Relaxed structures: F-43m AlSb(111)B on R-3m Sb2Te3(0001)

4 cells of AlSb(111)B on 4 of Sb2Te3(0001), with [1-10] along [1-210]; the film is strained by −1.8% and −1.8% in the plane and +1.1% along its normal. The learned potential PET-MAD placed the film on the substrate, for up to three pairs of terminations. DFT then relaxed up to 6 Å on each side of the interface, with the rest of the substrate held and the rest of the film rigid, and the same atoms of each slab alone.

The strained slab of F-43m AlSb(111)B alone (28 Al and 28 Sb atoms), relaxed in r2SCAN+rVV10:
56
Lattice="8.5641 0 0 -4.2821 7.4168 0 0 0 35.84" pbc="T T F"
Al 0.006 2.445 6.492
Sb -0.006 7.39 7.313
Sb -0.004 0.073 7.675
Sb -2.05 3.626 7.684
Sb 2.053 3.635 7.681
Al 4.284 4.918 8.304
Al 2.292 1.12 8.636
Al 6.263 1.116 8.633
Al -0.003 5.099 8.635
Sb 4.277 4.915 11.068
Sb 2.139 1.205 11.271
Sb 6.411 1.204 11.268
Sb -0.007 4.922 11.269
Al -0.008 2.444 12.144
Al 4.274 2.444 12.144
Al -2.149 6.152 12.144
Al 2.133 6.152 12.144
Sb -0.009 2.444 14.813
Sb 4.273 2.444 14.813
Sb -2.15 6.153 14.813
Sb 2.132 6.153 14.813
Al 2.133 3.68 15.741
Al 6.415 3.68 15.741
Al -0.008 7.389 15.741
Al 4.274 7.389 15.741
Sb 2.132 3.681 18.41
Sb 6.414 3.681 18.41
Sb -0.009 7.389 18.41
Sb 4.273 7.389 18.41
Al 2.133 1.208 19.338
Al 6.415 1.208 19.338
Al -0.008 4.916 19.338
Al 4.274 4.916 19.338
Sb 2.132 1.208 22.006
Sb 6.414 1.208 22.006
Sb -0.009 4.917 22.006
Sb 4.273 4.917 22.006
Al -0.008 2.444 22.935
Al 4.274 2.444 22.935
Al -2.149 6.152 22.935
Al 2.133 6.152 22.935
Sb -0.006 2.477 25.583
Sb 4.275 2.452 25.617
Sb -2.126 6.147 25.584
Sb 2.113 6.151 25.583
Al 4.276 7.397 26.422
Al 2.132 3.691 26.586
Al 6.417 3.688 26.586
Al -0.008 7.395 26.59
Sb 4.265 7.384 29.128
Al 2.286 1.295 29.224
Al 6.239 1.292 29.221
Al 4.269 4.723 29.219
Sb -1.865 3.836 29.27
Sb 1.84 3.844 29.27
Sb -0.019 7.044 29.274

The interface (28 Al, 52 Sb and 36 Te atoms), relaxed in r2SCAN+rVV10:
116
Lattice="8.5641 0 0 -4.2821 7.4168 0 0 0 69.12" pbc="T T F"
Te 0.005 0 6.782
Te 4.287 0 6.782
Te -2.136 3.709 6.782
Te 2.146 3.709 6.782
Sb 2.145 1.239 8.474
Sb 6.427 1.239 8.474
Sb 0.004 4.948 8.474
Sb 4.286 4.948 8.474
Te 0.002 2.474 10.446
Te 4.284 2.474 10.446
Te -2.139 6.183 10.446
Te 2.143 6.183 10.446
Sb 0 0 12.413
Sb 4.282 0 12.413
Sb -2.141 3.708 12.413
Sb 2.141 3.708 12.413
Te 2.141 1.236 14.114
Te 6.423 1.236 14.114
Te 0 4.944 14.114
Te 4.282 4.944 14.114
Te 0 2.472 17.143
Te 4.282 2.472 17.143
Te -2.141 6.181 17.143
Te 2.141 6.181 17.143
Sb 0 0 18.845
Sb 4.282 0 18.845
Sb -2.141 3.708 18.845
Sb 2.141 3.708 18.845
Te 2.141 1.236 20.818
Te 6.423 1.236 20.818
Te 0 4.944 20.818
Te 4.282 4.944 20.818
Sb 0 2.472 22.792
Sb 4.282 2.472 22.792
Sb -2.141 6.181 22.792
Sb 2.141 6.181 22.792
Te 0 0 24.493
Te 4.282 0 24.493
Te -2.141 3.708 24.493
Te 2.141 3.708 24.493
Te 2.141 1.236 27.522
Te 6.423 1.236 27.522
Te 0 4.944 27.522
Te 4.282 4.944 27.522
Sb 0 2.472 29.223
Sb 4.282 2.472 29.223
Sb -2.141 6.181 29.223
Sb 2.141 6.181 29.223
Te -2.125 3.712 31.191
Te 2.133 3.712 31.199
Te -4.272 7.41 31.166
Te 0.005 7.4 31.192
Sb 2.158 1.224 33.197
Sb 6.444 1.224 33.185
Sb 0.021 4.93 33.158
Sb 4.301 4.935 33.195
Te -0.001 2.447 34.872
Te 4.283 2.47 34.868
Te -2.152 6.186 34.895
Te 2.161 6.191 34.871
Sb -2.091 3.768 37.642
Sb 2.032 3.758 37.641
Sb -0.041 7.324 37.642
Al -0.025 4.946 38.848
Al 2.745 1.606 38.942
Al 5.737 1.618 38.94
Al 4.253 4.214 38.942
Sb 2.106 1.22 41.487
Sb 6.438 1.21 41.471
Sb -0.022 4.94 41.494
Sb 4.264 4.958 41.488
Al -0.016 2.481 42.413
Al 4.276 2.459 42.409
Al -2.151 6.169 42.415
Al 2.111 6.164 42.414
Sb -0.019 2.464 45.077
Sb 4.263 2.464 45.077
Sb -2.16 6.173 45.077
Sb 2.122 6.173 45.077
Al 2.123 3.7 46.006
Al 6.405 3.7 46.006
Al -0.019 7.408 46.006
Al 4.263 7.408 46.006
Sb 2.122 3.7 48.674
Sb 6.404 3.7 48.674
Sb -0.019 7.409 48.674
Sb 4.263 7.409 48.674
Al 2.123 1.228 49.603
Al 6.405 1.228 49.603
Al -0.018 4.936 49.603
Al 4.263 4.936 49.603
Sb 2.122 1.228 52.271
Sb 6.404 1.228 52.271
Sb -0.019 4.936 52.271
Sb 4.263 4.936 52.271
Al -0.018 2.464 53.2
Al 4.264 2.464 53.2
Al -2.16 6.172 53.2
Al 2.123 6.172 53.2
Sb -0.019 2.464 55.868
Sb 4.263 2.464 55.868
Sb -2.16 6.173 55.868
Sb 2.122 6.173 55.868
Al 6.404 3.7 56.342
Al 2.121 3.731 56.908
Al 0.006 7.392 56.907
Al 4.237 7.393 56.91
Sb 6.398 3.707 58.847
Sb 2.116 3.82 59.7
Sb 0.077 7.352 59.697
Sb 4.166 7.35 59.702
Al 2.121 1.233 59.849
Al 6.406 1.643 60.455
Al -0.386 4.727 60.469
Al 4.62 4.724 60.471
Sb 6.407 3.692 62.401

The strained slab of F-43m AlSb(111)B alone (28 Al and 28 Sb atoms), relaxed in r2SCAN+rVV10:
56
Lattice="8.5641 0 0 -4.2821 7.4168 0 0 0 38.4" pbc="T T F"
Sb -2.057 3.728 6.849
Sb 2.048 3.738 6.845
Sb 0.005 7.298 6.848
Al 2.674 1.522 8.082
Al 5.878 1.526 8.089
Al 4.279 4.305 8.082
Al -0.007 4.925 8.095
Sb 2.105 1.198 10.667
Sb 6.451 1.196 10.671
Sb -0.006 4.924 10.73
Sb 4.276 4.961 10.666
Al -0.005 2.466 11.618
Al 4.277 2.453 11.587
Al -2.135 6.153 11.618
Al 2.122 6.152 11.62
Sb -0.008 2.447 14.278
Sb 4.274 2.447 14.278
Sb -2.149 6.155 14.278
Sb 2.133 6.155 14.278
Al 2.134 3.683 15.206
Al 6.416 3.683 15.206
Al -0.007 7.391 15.206
Al 4.275 7.391 15.206
Sb 2.133 3.683 17.875
Sb 6.415 3.683 17.875
Sb -0.008 7.391 17.875
Sb 4.274 7.391 17.875
Al 2.134 1.21 18.803
Al 6.416 1.21 18.803
Al -0.007 4.919 18.803
Al 4.275 4.919 18.803
Sb 2.133 1.211 21.472
Sb 6.415 1.211 21.472
Sb -0.008 4.919 21.472
Sb 4.274 4.919 21.472
Al -0.007 2.446 22.4
Al 4.275 2.446 22.4
Al -2.148 6.155 22.4
Al 2.134 6.155 22.4
Sb -0.008 2.447 25.069
Sb 4.274 2.447 25.069
Sb -2.149 6.155 25.069
Sb 2.133 6.155 25.069
Al 6.415 3.682 25.542
Al 2.132 3.713 26.109
Al 0.018 7.375 26.108
Al 4.248 7.376 26.11
Sb 6.41 3.69 28.048
Sb 2.127 3.803 28.901
Sb 0.088 7.335 28.898
Sb 4.178 7.333 28.903
Al 2.132 1.215 29.05
Al 6.417 1.626 29.655
Al -0.374 4.71 29.669
Al 4.631 4.707 29.672
Sb 6.419 3.675 31.602
